Relaxed structures: Pm-3m SrTl(111) on R-3m Ba3P2O8(0001)

1 cell of SrTl(111) on 1 of Ba3P2O8(0001), with [01-1] along [1-210]; the film is strained by −2.2% and −2.2% in the plane and +1.3% along its normal. The learned potential PET-MAD placed the film on the substrate, for up to three pairs of terminations. DFT then relaxed up to 6 Å on each side of the interface, with the rest of the substrate held and the rest of the film rigid, and the same atoms of each slab alone.

The interface (9 Ba, 24 O, 6 P, 5 Sr and 5 Tl atoms), relaxed in r2SCAN+rVV10:
49
Lattice="5.575 0 0 -2.7875 4.8281 0 0 0 44.8" pbc="T T F"
Ba -2.787 4.827 6.662
O 2.78 0.162 7.088
O 1.535 2.341 7.095
O 4.044 2.331 7.096
P 2.786 1.609 7.631
Ba 0.001 3.222 9.132
O 2.785 1.602 9.174
O -2.787 4.827 9.186
P 0 0 10.726
O 0 1.455 11.248
O -1.528 4.101 11.248
O 1.528 4.101 11.248
Ba 2.787 1.609 11.788
Ba 0 3.219 13.514
O 1.26 0.727 14.054
O 4.315 0.727 14.054
O 2.788 3.373 14.054
P 0 0 14.584
O 0 0 16.119
Ba 2.787 1.609 16.135
O 0 3.219 16.151
P 0 3.219 17.685
O -1.26 2.491 18.215
O 1.26 2.491 18.215
O 0 4.673 18.215
Ba 0 0 18.756
Ba 2.787 1.609 20.481
O 0 1.757 21.018
O -1.266 3.949 21.015
O 1.265 3.949 21.015
P 0 3.219 21.534
O -0.001 3.222 23.067
Ba 2.788 4.824 23.146
O 2.788 1.612 23.217
P 2.788 1.608 24.758
O 1.522 0.876 25.284
O 4.053 0.876 25.285
O 2.787 3.069 25.288
Ba 0 3.215 25.648
Sr 2.788 4.822 27.547
Tl 0.008 3.207 29.057
Sr 2.796 1.596 30.094
Tl -2.772 4.811 31.237
Sr 0.009 3.204 32.548
Tl 2.79 1.599 33.6
Sr 2.792 4.816 34.805
Tl 0.007 3.208 36.377
Sr 2.792 1.601 37.373
Tl 2.788 4.824 38.15

The strained slab of Pm-3m SrTl(111) alone (5 Sr and 5 Tl atoms), relaxed in r2SCAN+rVV10:
10
Lattice="5.575 0 0 -2.7875 4.8281 0 0 0 24" pbc="T T F"
Sr 2.787 4.82 6.805
Tl 0.003 3.213 7.99
Sr 2.792 1.597 9.173
Tl 2.795 4.814 10.32
Sr 0.005 3.203 11.575
Tl 2.793 1.594 12.645
Sr 2.796 4.811 13.849
Tl 0.011 3.203 15.422
Sr 2.796 1.596 16.418
Tl 2.792 4.819 17.195

The interface (9 Ba, 24 O, 6 P, 5 Sr and 5 Tl atoms), relaxed in r2SCAN+rVV10:
49
Lattice="5.575 0 0 -2.7875 4.8281 0 0 0 44.8" pbc="T T F"
Ba -2.787 4.827 6.656
O 2.78 0.162 7.083
O 1.535 2.341 7.09
O 4.044 2.331 7.091
P 2.786 1.609 7.626
Ba 0.001 3.222 9.127
O 2.785 1.602 9.169
O -2.787 4.827 9.181
P 0 0 10.721
O 0 1.455 11.243
O -1.528 4.101 11.243
O 1.528 4.101 11.243
Ba 2.787 1.609 11.783
Ba 0 3.219 13.509
O 1.26 0.727 14.049
O 4.315 0.727 14.049
O 2.788 3.373 14.049
P 0 0 14.579
O 0 0 16.113
Ba 2.787 1.609 16.13
O 0 3.219 16.146
P 0 3.219 17.68
O -1.26 2.491 18.21
O 1.26 2.491 18.21
O 0 4.673 18.21
Ba 0 0 18.75
Ba 2.787 1.609 20.476
O -0.001 1.761 21.017
O -1.264 3.948 21.027
O 1.262 3.948 21.017
P 0.001 3.218 21.546
Ba 5.563 0.006 23.146
O 2.8 1.603 23.109
O 0.01 3.213 23.084
P 2.784 1.61 24.643
O 1.535 0.89 25.206
O 4.029 0.892 25.219
O 2.784 3.052 25.207
Ba 0 3.219 25.68
Tl 5.559 0.01 27.837
Sr 2.79 1.609 28.124
Tl 0.024 3.207 29.563
Sr -2.695 4.777 30.982
Tl 2.895 1.549 31.953
Sr 0.11 3.157 33.179
Tl -2.677 4.769 34.416
Sr 2.893 1.55 35.536
Tl 0.108 3.167 36.726
Sr -2.683 4.774 37.913

The strained slab of Pm-3m SrTl(111) alone (5 Sr and 5 Tl atoms), relaxed in r2SCAN+rVV10:
10
Lattice="5.575 0 0 -2.7875 4.8281 0 0 0 24" pbc="T T F"
Tl 2.76 4.821 6.822
Sr 2.773 1.595 7.561
Tl -0.011 3.202 8.591
Sr 2.784 4.804 10.175
Tl 2.79 1.582 11.318
Sr -0.005 3.193 12.449
Tl 2.784 4.806 13.685
Sr 2.779 1.586 14.806
Tl -0.007 3.203 15.996
Sr 2.777 4.81 17.182
